Relaxed crystal structures

ScCu3Al2 (Cmmm), relaxed in r2SCAN:
{"group": "Cmmm", "cell": {"a": 5.133, "b": 8.465, "c": 4.068}, "sites": [["Sc", "2a", 0, 0, 0], ["Cu", "4i", 0, 0.3359, 0], ["Cu", "2c", 0.5, 0, 0.5], ["Al", "4f", 0.25, 0.25, 0.5]]}

YSc2Cu6Al3 (C2/m), relaxed in r2SCAN:
{"group": "C2/m", "cell": {"a": 8.826, "b": 5.137, "c": 8.801, "beta": 110.26}, "sites": [["Y", "2a", 0, 0, 0], ["Sc", "4i", 0.1425, 0, 0.4281], ["Al", "2d", 0, 0.5, 0.5], ["Cu", "4i", 0.327, 0, 0.0019], ["Al", "4i", 0.5844, 0, 0.2382], ["Cu", "8j", 0.3344, 0.2529, 0.2532]]}

YCu3Al2 (P6/mmm), relaxed in r2SCAN:
{"group": "P6/mmm", "cell": {"a": 5.261, "c": 3.934}, "sites": [["Y", "1a", 0, 0, 0], ["Al", "2c", "1/3", "2/3", 0], ["Cu", "3g", 0.5, 0, 0.5]]}

ScCu3Al2 (P6/mmm), relaxed in r2SCAN:
{"group": "P6/mmm", "cell": {"a": 5.086, "c": 3.959}, "sites": [["Sc", "1a", 0, 0, 0], ["Al", "2c", "1/3", "2/3", 0], ["Cu", "3g", 0.5, 0, 0.5]]}

Y2Cu5Be2Al3 (P2/m), relaxed in r2SCAN:
{"group": "P2/m", "cell": {"a": 5.016, "b": 7.991, "c": 4.991, "beta": 117.29}, "sites": [["Y", "2i", 0, 0.2505, 0], ["Cu", "4o", 0.3479, 0.251, 0.6527], ["Al", "1d", 0.5, 0, 0], ["Al", "1c", 0, 0, 0.5], ["Be", "1g", 0.5, 0, 0.5], ["Al", "1e", 0.5, 0.5, 0], ["Cu", "1f", 0, 0.5, 0.5], ["Be", "1h", 0.5, 0.5, 0.5]]}

Y2Cu5Be2Al3 (C2/m), relaxed in r2SCAN:
{"group": "C2/m", "cell": {"a": 10.014, "b": 8.013, "c": 4.997, "beta": 117.55}, "sites": [["Y", "4g", 0, 0.2495, 0], ["Cu", "8j", 0.1741, 0.2484, 0.653], ["Cu", "2d", 0, 0.5, 0.5], ["Al", "2c", 0, 0, 0.5], ["Al", "4i", 0.2579, 0, 0.012], ["Be", "4i", 0.2586, 0, 0.5092]]}

Y2Cu5Be2Al3 (Pmmn), relaxed in r2SCAN:
{"group": "Pmmn", "origin": 2, "cell": {"a": 8.867, "b": 8.025, "c": 4.993}, "sites": [["Y", "4e", 0.25, 0.5009, 0.7374], ["Cu", "8g", 0.4239, 0.5016, 0.2256], ["Cu", "2a", 0.25, 0.25, 0.2249], ["Al", "2b", 0.25, 0.75, 0.2243], ["Al", "4f", 0.4919, 0.25, 0.4949], ["Be", "4f", 0.4917, 0.25, -0.0024]]}

CaYCu4Be3Al3 (C2), relaxed in r2SCAN:
{"group": "C2", "cell": {"a": 9.969, "b": 7.93, "c": 5.055, "beta": 117.98}, "sites": [["Y", "2a", 0, 0.25, 0], ["Ca", "2a", 0, 0.747, 0], ["Cu", "4c", 0.168, 0.252, 0.6448], ["Cu", "4c", 0.1668, 0.7455, 0.6423], ["Be", "2b", 0, 0.4957, 0.5], ["Al", "2b", 0, -0.0005, 0.5], ["Al", "4c", 0.2578, -0.001, 0.0115], ["Be", "4c", 0.259, -0.0013, 0.5103]]}

YScCu5Be2Al3 (C2), relaxed in r2SCAN:
{"group": "C2", "cell": {"a": 9.858, "b": 7.975, "c": 4.913, "beta": 117.29}, "sites": [["Y", "2a", 0, 0.25, 0], ["Sc", "2a", 0, 0.7515, 0], ["Cu", "4c", 0.1826, 0.2474, 0.6616], ["Cu", "4c", 0.1656, 0.7512, 0.6465], ["Cu", "2b", 0, 0.4965, 0.5], ["Al", "2b", 0, 0.001, 0.5], ["Al", "4c", 0.2591, 0.0002, 0.0124], ["Be", "4c", 0.2603, -0.0002, 0.5117]]}

Y2Cu5Be2Al3 (C2/m), relaxed in HSEsol:
{"group": "C2/m", "cell": {"a": 9.982, "b": 8.021, "c": 4.96, "beta": 117.45}, "sites": [["Y", "4g", 0, 0.2483, 0], ["Cu", "8j", 0.1746, 0.2482, 0.6543], ["Cu", "2d", 0, 0.5, 0.5], ["Al", "2c", 0, 0, 0.5], ["Al", "4i", 0.2588, 0, 0.0121], ["Be", "4i", 0.259, 0, 0.5099]]}
